Relaxed structures from a DFT study of one NH3 molecule in organosilicate glass (SiCOH) with CH2 as a quarter of its bridges (modelled as Si32C16O48H32)

They can include metastable forms, forms that only their symmetry keeps from distorting, and reference structures, such as a clean host or a free molecule. Many lattices were held, and may come from another functional. Learned potentials proposed many of the starting structures, and made any amorphous part.

A cell of the film with one added NH3 (16 C, 35 H, 1 N, 48 O and 32 Si atoms), relaxed in r2SCAN+rVV10:
132
Lattice="12.08 0.0068 0.0927 0.0092 11.5785 -0.2185 0.0942 -0.2168 11.8765" pbc="T T T"
O 8.822 7.129 0.017
O 8.534 0.607 0.193
H 10.231 3.896 0.346
O 2.391 2.027 0.397
H 1.293 9.525 0.404
C 6.626 5.47 0.453
Si 8.484 5.633 0.644
O 11.216 7.985 0.715
H 3.857 6.677 0.755
Si 3.263 0.811 1.027
Si 1.523 3.263 0.995
O 4.736 1.322 1.397
H 2.495 8.937 1.549
C 1.466 9.302 1.454
Si 11.404 1.447 1.681
O 7.155 2.214 1.722
Si 8.271 1.014 1.752
C 4.008 6.45 1.822
O 1.079 6.517 1.841
Si 0.268 7.947 1.813
O 0.32 2.691 1.912
O 2.422 4.201 1.913
H 6.862 10.658 1.913
Si 5.545 5.382 1.97
O 11.995 0.049 2.256
O 5.177 3.818 2.285
H 4.236 7.406 2.313
O 2.554 0.262 2.38
Si 5.66 2.278 2.363
Si 2.411 5.737 2.404
C 9.103 5.789 2.415
H 9.661 6.733 2.409
Si 1.282 10.86 2.401
C 9.796 1.762 2.482
H 9.623 2.844 2.505
C 7.606 11.176 2.538
H 9.844 5.016 2.657
H 8.403 10.446 2.737
O 6.364 5.98 3.267
H 9.894 1.446 3.53
H 10.689 8.896 3.472
C 11.579 8.257 3.578
Si 7.894 5.849 3.817
O 2.29 5.606 4.023
H 11.256 7.315 4.041
O 1.161 10.547 3.995
C 5.679 1.604 4.085
H 4.791 10.221 4.154
Si 6.746 0.078 4.357
H 4.655 1.399 4.426
O 8.07 4.411 4.608
O 2.107 8.169 4.582
Si 0.735 9.092 4.607
H 6.207 9.281 4.575
H 6.06 2.405 4.734
H 7.901 8.183 4.663
C 5.704 10.237 4.773
C 8.169 7.204 5.078
Si 2.216 6.669 5.212
H 9.257 7.252 5.259
O 7.954 0.37 5.465
O 0.888 6.455 6.125
O 3.517 6.497 6.137
Si 8.368 4.126 6.169
H 0.552 1.793 6.265
H 0.819 3.532 6.432
O 9.975 4.004 6.427
C 0.16 9.225 6.356
H 11.224 9.645 6.484
Si 5.086 10.23 6.507
O 7.677 2.727 6.609
Si 8.342 1.249 6.761
Si 7.479 6.904 6.788
O 4.075 8.98 6.78
O 9.952 1.45 6.931
C 0.431 2.644 6.949
H 0.823 9.918 6.891
O 4.26 0.035 7
O 7.715 5.303 7.05
O 5.885 7.107 6.966
Si 4.339 7.429 7.164
Si 0.254 7.558 7.159
Si 10.704 2.856 7.347
O 10.887 6.975 7.626
H 8.572 8.899 7.674
O 6.239 10.132 7.675
O 7.836 0.586 8.125
C 8.307 7.921 8.093
O 2.913 1.827 8.285
O 1.23 7.674 8.445
Si 3.863 0.538 8.504
Si 1.411 2.407 8.497
H 4.602 3.806 8.481
H 6.115 4.43 8.47
O 3.816 7.138 8.681
Si 6.792 11.253 8.74
Si 9.767 7.094 8.796
O 10.368 3.21 8.918
H 7.57 8.11 8.883
H 10.606 10.388 9.011
O 2.99 10.917 8.96
O 1.66 3.888 9.121
N 5.343 4.166 9.084
H 9.953 0.443 9.208
O 9.293 5.615 9.265
C 5.395 0.771 9.518
O 0.598 1.425 9.506
H 5.738 1.816 9.463
H 4.978 5.038 9.465
Si 2.428 7.42 9.487
C 10.382 11.253 9.65
O 7.643 10.511 9.92
Si 10.201 4.466 9.96
O 10.485 7.884 10.034
O 11.652 5.211 10.128
Si 1.107 4.815 10.318
O 2.046 6.143 10.421
O 2.632 8.742 10.402
Si 2.491 10.358 10.383
Si 11.921 0.374 10.574
H 5.159 0.584 10.57
O 0.935 10.764 10.608
Si 9.006 10.786 10.807
H 8.798 3.185 11.502
C 9.491 4.032 11.602
Si 10.055 8.01 11.596
O 3.41 10.985 11.574
O 1.082 3.948 11.663
H 6.476 4.405 11.675
O 9.41 9.497 11.737
H 6.431 6.153 11.765
O 11.495 1.146 11.935

A cell of the film with one added NH3 (16 C, 35 H, 1 N, 48 O and 32 Si atoms), relaxed in r2SCAN+rVV10:
132
Lattice="12.08 0.0068 0.0927 0.0092 11.5785 -0.2185 0.0942 -0.2168 11.8765" pbc="T T T"
O 8.771 7.139 0.044
H 4.899 8.699 0.064
O 8.527 0.617 0.193
H 6.531 8.543 0.182
O 2.391 2.035 0.386
H 10.306 3.971 0.358
N 5.748 9.171 0.372
H 1.281 9.521 0.395
C 6.636 5.377 0.469
Si 8.488 5.623 0.664
H 3.84 6.584 0.72
O 11.181 7.981 0.736
Si 3.258 0.814 1.021
Si 1.517 3.263 0.993
O 4.727 1.332 1.397
C 1.45 9.3 1.446
H 2.481 8.938 1.548
Si 11.396 1.444 1.672
O 7.143 2.206 1.732
Si 8.265 1.009 1.76
C 4.003 6.427 1.799
O 1.072 6.519 1.837
Si 0.254 7.946 1.818
O 0.318 2.681 1.907
O 2.412 4.198 1.919
H 6.898 10.605 1.935
Si 5.539 5.366 1.987
O 11.976 0.042 2.25
H 4.242 7.412 2.223
O 5.17 3.808 2.331
O 2.535 0.265 2.364
Si 5.652 2.264 2.385
Si 2.402 5.737 2.404
C 9.099 5.781 2.434
H 9.659 6.724 2.431
Si 1.267 10.859 2.392
C 9.79 1.774 2.468
H 9.619 2.857 2.469
C 7.629 11.165 2.544
H 9.836 5.007 2.682
H 8.449 10.463 2.757
O 6.358 5.991 3.268
H 9.892 1.481 3.523
H 10.681 8.891 3.482
C 11.574 8.258 3.587
Si 7.882 5.847 3.832
O 2.275 5.614 4.022
O 1.153 10.551 3.987
C 5.674 1.567 4.096
H 11.257 7.316 4.053
H 4.832 10.172 4.131
Si 6.761 0.052 4.354
H 4.651 1.343 4.429
O 8.039 4.405 4.62
O 2.101 8.176 4.584
Si 0.73 9.1 4.61
H 6.244 9.255 4.59
H 7.93 8.179 4.683
H 6.038 2.366 4.756
C 5.728 10.206 4.773
C 8.175 7.194 5.095
Si 2.208 6.676 5.214
H 9.264 7.216 5.279
O 7.965 0.357 5.465
O 0.883 6.468 6.135
O 3.511 6.498 6.132
H 0.551 1.847 6.241
Si 8.341 4.123 6.183
O 9.953 4.011 6.431
C 0.161 9.238 6.36
H 0.805 3.583 6.453
H 11.227 9.662 6.492
Si 5.083 10.218 6.494
O 7.671 2.711 6.615
Si 8.353 1.241 6.754
Si 7.471 6.894 6.8
O 4.063 8.979 6.78
O 9.96 1.454 6.927
C 0.421 2.68 6.945
H 0.83 9.931 6.891
O 4.259 0.029 6.969
O 5.879 7.119 6.951
O 7.696 5.297 7.067
Si 4.333 7.428 7.16
Si 0.254 7.573 7.17
Si 10.695 2.869 7.345
O 10.884 6.998 7.643
H 8.548 8.898 7.689
O 6.223 10.135 7.682
O 7.859 0.567 8.12
C 8.291 7.917 8.108
O 2.886 1.808 8.253
Si 3.854 0.541 8.466
Si 1.399 2.41 8.487
O 1.231 7.69 8.455
O 3.816 7.128 8.675
Si 6.79 11.262 8.725
Si 9.758 7.098 8.807
O 10.356 3.211 8.921
H 7.552 8.096 8.898
H 10.597 10.358 9.027
O 3.022 10.909 8.951
O 1.672 3.873 9.14
H 9.952 0.415 9.196
H 5.772 1.847 9.287
O 9.291 5.616 9.274
C 5.4 0.827 9.456
O 0.578 1.418 9.484
Si 2.437 7.418 9.486
C 10.375 11.233 9.653
O 7.615 10.533 9.933
Si 10.21 4.471 9.959
O 11.662 5.215 10.104
O 10.462 7.877 10.059
Si 1.112 4.816 10.318
O 2.045 6.147 10.425
O 2.657 8.742 10.403
Si 2.503 10.359 10.37
H 5.18 0.745 10.526
Si 11.919 0.365 10.563
O 0.945 10.761 10.584
Si 8.992 10.792 10.813
H 8.886 3.168 11.562
C 9.537 4.051 11.622
Si 10.022 8.009 11.617
H 5.964 9.744 11.615
O 3.418 10.998 11.558
O 1.068 3.958 11.671
H 6.4 5.954 11.66
O 9.369 9.495 11.742
H 6.552 4.216 11.814
O 11.499 1.137 11.925

A cell of the film with one added NH3 (16 C, 35 H, 1 N, 48 O and 32 Si atoms), relaxed in r2SCAN+rVV10:
132
Lattice="12.08 0.0068 0.0927 0.0092 11.5785 -0.2185 0.0942 -0.2168 11.8765" pbc="T T T"
O 8.846 7.13 0.04
O 8.527 0.606 0.192
H 10.255 3.906 0.348
O 2.402 2.041 0.383
H 1.347 9.512 0.407
C 6.654 5.478 0.477
Si 8.507 5.638 0.671
O 11.238 8.01 0.705
H 3.869 6.679 0.754
Si 3.267 0.818 1.017
Si 1.518 3.265 0.988
O 4.74 1.331 1.381
C 1.493 9.303 1.464
H 2.518 8.935 1.588
Si 11.404 1.439 1.677
O 7.16 2.216 1.728
Si 8.269 1.01 1.753
O 1.085 6.522 1.829
C 4.016 6.451 1.821
Si 0.281 7.957 1.808
O 0.323 2.683 1.905
O 2.423 4.207 1.899
H 6.848 10.661 1.905
Si 5.558 5.389 1.98
O 12.002 0.043 2.249
O 5.178 3.822 2.272
H 4.24 7.408 2.312
O 2.557 0.278 2.373
Si 5.661 2.28 2.359
Si 2.413 5.741 2.398
C 9.117 5.787 2.443
H 9.677 6.73 2.444
Si 1.293 10.865 2.399
C 9.798 1.749 2.484
H 9.626 2.832 2.513
C 7.593 11.173 2.535
H 9.854 5.011 2.691
H 8.385 10.436 2.732
O 6.366 5.981 3.283
H 9.897 1.429 3.531
H 10.696 8.908 3.457
C 11.584 8.269 3.569
Si 7.896 5.847 3.837
O 2.283 5.609 4.015
H 11.257 7.329 4.034
O 1.173 10.555 3.993
C 5.666 1.6 4.08
H 4.781 10.211 4.151
Si 6.734 0.074 4.354
H 4.639 1.392 4.411
O 8.054 4.405 4.622
O 2.106 8.173 4.579
Si 0.737 9.101 4.603
H 6.199 9.278 4.581
H 6.04 2.398 4.736
H 7.905 8.181 4.679
C 5.692 10.232 4.774
C 8.17 7.202 5.095
Si 2.209 6.671 5.207
H 9.257 7.248 5.28
O 7.944 0.365 5.459
O 0.88 6.461 6.12
O 3.509 6.495 6.131
Si 8.342 4.121 6.187
H 0.523 1.783 6.254
C 0.15 9.23 6.348
H 0.802 3.521 6.423
O 9.952 4.001 6.439
H 11.212 9.646 6.467
Si 5.066 10.227 6.506
O 7.661 2.714 6.613
Si 8.331 1.24 6.759
Si 7.469 6.897 6.801
O 4.053 8.979 6.782
O 9.939 1.444 6.934
C 0.411 2.634 6.939
H 0.805 9.926 6.891
O 4.242 0.036 6.992
O 5.874 7.119 6.958
O 7.698 5.301 7.063
Si 4.328 7.428 7.161
Si 0.246 7.563 7.154
Si 10.686 2.854 7.351
O 10.881 6.979 7.628
H 8.551 8.899 7.685
O 6.216 10.125 7.678
O 7.833 0.562 8.119
C 8.295 7.919 8.104
O 2.897 1.834 8.299
O 1.227 7.688 8.435
Si 3.853 0.543 8.496
Si 1.384 2.399 8.487
O 3.807 7.119 8.676
Si 6.781 11.244 8.736
Si 9.76 7.095 8.799
O 10.362 3.209 8.926
H 7.562 8.1 8.899
H 10.59 10.38 9.009
O 2.986 10.92 8.956
O 1.617 3.887 9.106
H 9.945 0.437 9.206
O 9.285 5.618 9.272
H 5.747 1.818 9.423
C 5.392 0.781 9.499
O 0.58 1.413 9.497
Si 2.421 7.42 9.478
H 3.934 3.635 9.603
C 10.37 11.244 9.649
O 7.626 10.509 9.926
Si 10.189 4.467 9.965
O 10.482 7.889 10.033
O 11.635 5.22 10.136
H 4.705 4.937 10.204
N 4.649 3.921 10.27
Si 1.09 4.819 10.312
O 2.023 6.149 10.413
O 2.635 8.741 10.393
Si 2.487 10.358 10.377
Si 11.911 0.362 10.571
H 5.16 0.624 10.558
O 0.93 10.758 10.604
Si 8.993 10.783 10.807
H 4.283 3.701 11.198
H 8.81 3.183 11.537
C 9.501 4.034 11.618
Si 10.065 8.018 11.598
O 3.407 10.991 11.566
O 1.075 3.945 11.654
H 6.524 4.404 11.706
O 9.403 9.498 11.738
H 6.463 6.152 11.774
O 11.492 1.139 11.931

A cell of the film with one added NH3 (16 C, 35 H, 1 N, 48 O and 32 Si atoms), relaxed in r2SCAN+rVV10:
132
Lattice="12.08 0.0068 0.0927 0.0092 11.5785 -0.2185 0.0942 -0.2168 11.8765" pbc="T T T"
O 8.801 7.146 0.027
O 11.407 1.377 0.064
O 8.552 0.617 0.189
O 2.391 2.025 0.401
H 10.275 3.95 0.364
H 1.31 9.518 0.411
C 6.634 5.44 0.465
Si 8.49 5.644 0.659
O 11.21 7.98 0.714
H 3.864 6.67 0.751
Si 3.256 0.806 1.036
Si 1.52 3.261 0.997
O 4.73 1.318 1.407
C 1.461 9.3 1.466
H 2.486 8.932 1.584
Si 8.274 1.016 1.748
Si 11.403 1.454 1.687
O 7.149 2.208 1.714
C 4.01 6.448 1.82
O 1.077 6.517 1.834
Si 0.261 7.944 1.813
O 0.326 2.69 1.926
O 2.426 4.205 1.903
H 6.856 10.665 1.899
Si 5.544 5.375 1.981
O 11.986 0.05 2.256
O 5.174 3.812 2.296
H 4.24 7.405 2.31
O 2.545 0.261 2.389
Si 5.658 2.27 2.371
Si 2.408 5.739 2.4
C 9.1 5.811 2.429
H 9.645 6.763 2.425
Si 1.27 10.86 2.407
C 9.792 1.77 2.485
H 9.618 2.852 2.505
C 7.607 11.173 2.527
H 9.852 5.048 2.673
H 8.399 10.435 2.715
O 6.36 5.98 3.274
H 9.888 1.456 3.534
H 10.677 8.89 3.468
C 11.567 8.252 3.576
Si 7.889 5.854 3.832
O 2.28 5.609 4.016
H 11.243 7.311 4.04
O 1.142 10.547 4
C 5.688 1.594 4.09
H 4.784 10.225 4.144
Si 6.751 0.065 4.353
H 4.665 1.391 4.437
O 8.072 4.413 4.611
O 2.093 8.17 4.584
Si 0.719 9.09 4.609
H 6.192 9.267 4.552
H 6.074 2.392 4.739
H 7.881 8.185 4.689
C 5.7 10.226 4.759
C 8.149 7.204 5.097
Si 2.203 6.667 5.211
H 9.236 7.255 5.285
O 7.963 0.349 5.459
O 0.872 6.45 6.12
O 3.506 6.497 6.131
Si 8.361 4.118 6.175
H 0.554 1.805 6.27
H 0.804 3.545 6.444
O 9.969 3.995 6.437
C 0.135 9.215 6.355
H 11.198 9.633 6.48
Si 5.092 10.216 6.499
O 7.677 2.709 6.59
Si 8.344 1.235 6.754
Si 7.46 6.886 6.806
O 4.076 8.971 6.779
O 9.953 1.439 6.932
H 0.793 9.908 6.896
O 4.265 0.02 6.994
C 0.429 2.651 6.959
O 5.867 7.083 6.998
O 7.712 5.291 7.058
Si 4.322 7.421 7.171
Si 0.23 7.545 7.155
Si 10.698 2.848 7.355
O 10.863 6.96 7.622
O 6.262 10.121 7.647
H 8.565 8.883 7.672
O 7.827 0.583 8.118
C 8.292 7.912 8.102
O 2.917 1.815 8.276
O 1.197 7.661 8.445
Si 3.864 0.526 8.494
Si 1.426 2.413 8.497
O 3.777 7.121 8.678
Si 6.8 11.224 8.732
Si 9.752 7.082 8.8
O 10.349 3.195 8.928
H 7.555 8.118 8.886
H 10.649 10.384 9.028
O 2.994 10.912 8.962
O 1.678 3.891 9.128
H 9.986 0.435 9.193
O 9.281 5.605 9.28
H 5.778 1.787 9.415
C 5.404 0.758 9.505
O 0.615 1.443 9.518
Si 2.394 7.412 9.488
C 10.418 11.259 9.65
O 7.7 10.525 9.897
Si 10.197 4.457 9.964
O 10.476 7.873 10.035
O 11.649 5.198 10.112
Si 1.103 4.807 10.319
H 5.32 7.884 10.285
O 2.021 6.146 10.438
O 2.585 8.734 10.404
Si 2.5 10.354 10.385
Si 11.944 0.39 10.583
H 5.173 0.588 10.562
O 0.951 10.782 10.625
N 5.521 8.791 10.705
Si 9.041 10.804 10.8
H 6.494 8.787 11.009
H 4.938 8.87 11.537
H 8.846 3.177 11.565
C 9.515 4.046 11.626
Si 10.051 8.012 11.596
O 3.409 10.976 11.589
O 1.067 3.938 11.664
H 6.518 4.33 11.739
H 6.417 6.084 11.732
O 9.416 9.505 11.732

A cell of the film with one added NH3 (16 C, 35 H, 1 N, 48 O and 32 Si atoms), relaxed in r2SCAN+rVV10:
132
Lattice="12.08 0.0068 0.0927 0.0092 11.5785 -0.2185 0.0942 -0.2168 11.8765" pbc="T T T"
O 8.79 7.051 0.044
O 11.434 1.291 0.062
O 8.56 0.545 0.188
O 2.426 1.955 0.4
H 10.31 3.89 0.382
H 1.273 9.433 0.397
C 6.642 5.32 0.487
Si 8.495 5.549 0.678
O 11.187 7.891 0.738
H 3.899 6.612 0.778
Si 3.279 0.727 1.042
Si 1.548 3.18 0.999
O 4.745 1.23 1.443
C 1.441 9.211 1.449
H 2.471 8.85 1.551
Si 8.288 0.947 1.748
Si 11.417 1.373 1.685
O 7.154 2.128 1.712
O 1.079 6.44 1.838
C 4.03 6.377 1.845
Si 0.251 7.86 1.821
O 0.363 2.592 1.937
O 2.438 4.147 1.895
H 6.928 10.556 1.908
Si 5.556 5.286 2.01
O 11.98 11.541 2.046
O 5.19 3.728 2.345
H 4.266 7.326 2.345
O 2.534 0.147 2.354
Si 5.674 2.183 2.408
Si 2.417 5.675 2.399
C 9.113 5.714 2.446
H 9.652 6.669 2.44
Si 1.261 10.767 2.393
C 9.807 1.721 2.467
H 9.634 2.803 2.456
C 7.669 11.083 2.53
H 9.869 4.955 2.687
H 8.487 10.37 2.703
O 6.378 5.904 3.294
H 9.897 1.436 3.525
H 10.676 8.797 3.49
C 11.572 8.166 3.593
Si 7.905 5.759 3.85
O 2.276 5.535 4.02
O 1.144 10.465 3.992
C 5.773 1.491 4.113
H 1.781 2.492 4.073
H 11.258 7.224 4.06
H 4.858 10.13 4.14
Si 6.821 -0.034 4.359
H 4.746 1.306 4.447
N 2.732 2.427 4.433
O 8.072 4.314 4.629
O 2.101 8.095 4.586
Si 0.725 9.015 4.615
H 6.25 9.169 4.589
H 2.988 3.372 4.717
H 7.947 8.087 4.714
H 6.161 2.293 4.755
C 5.761 10.133 4.775
C 8.192 7.099 5.119
Si 2.206 6.597 5.216
H 2.699 1.856 5.277
H 9.279 7.123 5.312
O 8.037 0.241 5.466
O 0.883 6.382 6.136
O 3.512 6.409 6.13
Si 8.357 4.024 6.194
H 0.533 1.756 6.28
C 0.162 9.15 6.368
H 0.805 3.491 6.468
O 9.965 3.92 6.461
H 11.229 9.575 6.505
Si 5.103 10.134 6.496
O 7.695 2.602 6.607
Si 8.384 1.136 6.76
Si 7.475 6.79 6.816
O 4.082 8.89 6.76
H 0.833 9.842 6.897
O 4.269 -0.06 6.973
O 9.985 1.361 6.957
C 0.424 2.597 6.977
O 5.88 7.012 6.955
O 7.696 5.19 7.078
Si 4.338 7.34 7.158
Si 0.254 7.484 7.177
Si 10.702 2.782 7.382
O 10.884 6.909 7.646
H 8.533 8.797 7.704
O 6.229 10.041 7.693
O 7.868 0.466 8.118
C 8.287 7.815 8.124
O 2.903 1.724 8.242
Si 3.871 0.455 8.473
Si 1.42 2.328 8.504
O 1.231 7.594 8.463
O 3.814 7.05 8.672
Si 6.804 11.166 8.737
Si 9.762 7.007 8.816
H 7.553 7.988 8.92
O 10.357 3.116 8.955
H 10.634 10.28 9.042
O 3.032 10.831 8.962
H 9.984 0.334 9.206
O 1.698 3.792 9.152
H 5.793 1.756 9.3
O 9.303 5.525 9.286
C 5.417 0.737 9.463
O 0.61 1.335 9.504
Si 2.44 7.335 9.495
C 10.403 11.153 9.666
O 7.64 10.442 9.936
Si 10.219 4.385 9.982
O 11.675 5.126 10.113
O 10.471 7.796 10.06
Si 1.125 4.729 10.33
O 2.054 6.064 10.437
O 2.657 8.661 10.405
Si 2.526 10.279 10.388
H 5.194 0.648 10.532
Si 11.944 0.287 10.583
O 0.969 10.688 10.612
Si 9.012 10.708 10.816
H 8.893 3.087 11.58
C 9.543 3.97 11.644
Si 10.03 7.927 11.618
O 3.45 10.917 11.568
O 1.071 3.857 11.674
H 6.417 5.929 11.713
H 6.541 4.18 11.803
O 9.395 9.418 11.751

A cell of the film with one added NH3 (16 C, 35 H, 1 N, 48 O and 32 Si atoms), relaxed in r2SCAN+rVV10:
132
Lattice="12.08 0.0068 0.0927 0.0092 11.5785 -0.2185 0.0942 -0.2168 11.8765" pbc="T T T"
O 8.694 7.154 0.047
O 8.518 0.659 0.118
O 2.405 2.05 0.413
H 10.2 3.965 0.38
H 1.241 9.456 0.356
C 6.553 5.398 0.494
Si 8.407 5.641 0.669
O 11.11 7.95 0.693
H 3.834 6.685 0.807
Si 1.514 3.279 0.992
Si 3.189 0.798 1.085
C 1.338 9.282 1.427
O 4.64 1.245 1.589
Si 11.328 1.513 1.584
H 2.367 8.947 1.606
Si 8.24 1.06 1.674
O 7.058 2.196 1.65
O 1.018 6.503 1.797
Si 0.163 7.906 1.779
O 0.297 2.691 1.879
C 3.96 6.438 1.873
H 6.885 10.68 1.932
O 2.381 4.199 1.96
Si 5.481 5.338 2.025
O 11.825 0.058 2.119
H 9.552 2.96 2.341
O 5.103 3.774 2.347
Si 1.074 10.854 2.323
O 2.366 0.252 2.38
C 9.733 1.881 2.375
Si 5.629 2.246 2.428
Si 2.338 5.743 2.416
C 9.031 5.772 2.436
H 9.544 6.741 2.449
H 4.204 7.382 2.379
C 7.674 11.207 2.491
H 9.814 5.031 2.648
H 8.496 10.489 2.619
O 6.312 5.913 3.318
H 9.831 1.617 3.437
H 10.502 8.738 3.421
C 11.434 8.166 3.54
Si 7.847 5.785 3.86
O 0.868 10.54 3.917
H 4.044 11.118 3.936
O 2.153 5.65 4.028
H 11.174 7.201 3.994
C 5.821 1.603 4.151
H 5.972 9.478 4.338
Si 6.979 0.123 4.378
H 3.4 9.66 4.384
H 4.847 1.456 4.635
H 7.844 8.111 4.617
O 1.94 8.219 4.554
Si 0.514 9.076 4.566
H 6.287 2.418 4.723
O 8.04 4.357 4.666
N 3.697 10.576 4.728
H 2.84 11.046 5.018
C 8.124 7.161 5.08
C 6.319 10.212 5.081
Si 2.109 6.721 5.21
O 8.276 0.601 5.298
H 9.21 7.217 5.268
H 7.223 9.792 5.537
O 3.443 6.589 6.076
H 0.557 1.914 6.227
Si 8.342 4.131 6.245
O 0.807 6.501 6.152
H 0.845 3.65 6.43
C 12.075 9.249 6.42
Si 4.989 10.344 6.388
O 9.959 4.052 6.481
H 11.051 9.638 6.49
O 7.713 2.722 6.746
O 4.014 9.044 6.71
Si 8.449 1.268 6.758
Si 7.399 6.903 6.78
H 0.657 9.973 6.815
C 0.467 2.751 6.931
O 5.805 7.115 6.909
O 4.337 0.233 7.032
O 10.029 1.5 7.064
O 7.656 5.315 7.082
Si 4.278 7.509 7.116
Si 0.159 7.601 7.179
Si 10.746 2.941 7.397
O 10.805 6.997 7.648
H 8.474 8.915 7.673
O 5.971 10.14 7.8
O 7.838 0.374 7.928
C 8.205 7.935 8.085
O 2.951 1.956 8.361
Si 3.947 0.69 8.543
Si 1.427 2.492 8.488
O 1.143 7.762 8.452
O 3.734 7.192 8.618
Si 6.751 11.237 8.69
Si 9.664 7.117 8.798
H 7.459 8.123 8.865
O 10.439 3.294 8.971
H 10.641 10.336 9.041
O 3.09 11.056 9.007
H 9.964 0.371 9.131
O 1.577 3.983 9.118
H 5.931 1.944 9.3
O 9.239 5.633 9.291
O 0.582 1.458 9.421
C 5.516 0.947 9.501
Si 2.379 7.493 9.457
C 10.392 11.23 9.628
O 7.63 10.527 9.88
Si 10.189 4.533 10.006
O 10.36 7.917 10.039
O 11.611 5.313 10.232
Si 1.076 4.897 10.341
O 2.005 6.233 10.421
O 2.615 8.821 10.354
Si 2.518 10.439 10.374
Si 11.917 0.426 10.516
H 5.348 0.876 10.582
O 0.962 10.859 10.59
Si 8.983 10.802 10.769
H 8.797 3.201 11.515
C 9.456 4.073 11.627
Si 9.938 8.023 11.601
O 3.402 10.988 11.63
O 1.121 3.991 11.663
H 6.31 6.011 11.734
O 9.34 9.529 11.748
O 11.47 1.256 11.838
H 6.459 4.264 11.798

A cell of the film with one added NH3 (16 C, 35 H, 1 N, 48 O and 32 Si atoms), relaxed in r2SCAN+rVV10:
132
Lattice="11.8382 0.1619 0.2626 0.1612 11.999 0.07 0.2624 0.0721 12.0268" pbc="T T T"
O 8.069 4.063 0.461
H 9.894 10.002 0.715
O 4.822 1.436 0.798
H 1.454 0.956 0.9
O 8.354 6.606 0.923
O 2.446 9.823 0.976
H 7.456 11.536 1.033
H 4.139 3.87 1.405
Si 8.563 8.106 1.546
Si 8.071 5.176 1.649
Si 5.937 9.699 1.555
H 7.318 2.491 1.744
C 6.722 11.35 1.826
O 7.085 8.633 1.976
Si 5.628 0.899 2.125
H 1.114 4.88 2.164
H 10.339 4.827 2.426
O 6.636 5.121 2.397
C 4.104 4.07 2.484
H 2.527 7.369 2.497
O 4.632 9.514 2.5
Si 3.015 9.677 2.481
C 6.711 2.286 2.632
H 3.943 5.158 2.584
H 7.318 11.178 2.739
H 0.266 3.483 2.844
O 2.343 1.72 2.902
C 9.377 4.958 2.943
H 10.621 8.236 2.858
C 1.052 4.222 3.041
H 1.138 8.299 3.047
Si 5.846 3.863 3.148
C 9.573 8.023 3.115
C 2.225 8.186 3.17
O 2.591 11.047 3.239
Si 2.644 3.296 3.295
O 4.616 0.557 3.375
H 7.398 1.972 3.424
H 9.213 4.042 3.528
Si 3.023 0.454 3.696
H 9.257 8.844 3.773
Si 9.651 6.424 4.079
Si 0.637 5.194 4.548
O 11.186 6.321 4.64
O 3.005 3.303 4.896
Si 2.489 7.616 4.885
C 6.047 4.086 5.003
O 1.907 6.109 4.964
H 6.893 0.74 5.09
H 7.024 4.594 5.078
O 4.064 7.559 5.292
H 5.305 4.823 5.35
O 8.654 6.4 5.382
C 2.634 0.587 5.48
H 1.553 0.412 5.561
H 8.256 1.731 5.632
O 0.342 4.162 5.779
C 7.279 1.328 5.935
O 1.719 8.598 5.916
H 8.518 10.369 5.888
H 11.317 2.042 6.094
Si 3.106 2.235 6.123
H 3.283 11.775 6.092
O 6.543 7.718 6.163
Si 6.128 2.737 6.297
Si 4.997 7.998 6.53
H 9.794 11.438 6.47
N 10.86 1.374 6.714
O 4.628 2.195 6.659
Si 7.898 6.995 6.688
C 8.946 10.813 6.801
O 4.751 9.562 6.857
H 11.609 0.883 7.204
Si 1.001 4.003 7.246
O 11.17 9.07 7.209
O 2.107 2.822 7.273
Si 0.909 8.952 7.259
H 10.413 1.945 7.432
Si 7.728 12.099 7.363
O 8.805 8.061 7.477
O 6.71 3.362 7.693
O 1.704 5.389 7.712
Si 9.672 9.405 7.749
O 1.285 10.478 7.688
O 6.268 11.477 7.717
O 7.52 5.841 7.752
O 4.59 7.169 7.851
Si 5.025 10.565 8.106
O 1.303 7.885 8.427
O 3.688 11.433 8.359
O 11.64 3.848 8.552
Si 6.857 4.65 8.627
O 8.097 0.809 8.677
Si 2.156 11.18 8.874
Si 1.608 6.385 8.995
O 1.42 0.657 9.206
O 5.387 5.078 9.185
Si 4.602 6.485 9.311
H 3.888 2.23 9.392
O 9.829 9.661 9.361
O 5.329 9.746 9.456
O 3.053 6.33 9.76
O 7.789 4.294 9.891
Si 7.71 0.716 10.243
Si 11.676 4.141 10.159
H 11.209 6.5 10.23
H 2.721 9.193 10.194
C 2.099 10.083 10.334
C 3.592 2.151 10.447
C 12.132 5.929 10.413
O 5.38 7.365 10.424
O 7.609 8.81 10.355
O 6.115 0.761 10.479
Si 1.806 1.605 10.518
H 1.065 9.741 10.476
O 0.898 2.958 10.561
Si 6.012 8.842 10.595
Si 8.892 9.755 10.692
O 10.223 3.822 10.754
H 3.668 3.164 10.865
O 8.439 11.311 10.908
O 8.387 1.958 11.034
Si 8.665 3.558 11.024
H 0.583 5.956 11.192
Si 4.738 1 11.314
O 4.169 11.558 11.553
Si 2.654 10.996 11.815
H 0.383 0.284 12.017
C 1.456 0.517 11.991
H 10.57 8.551 11.98
O 5.738 9.411 12.066
C 9.716 9.191 12.257
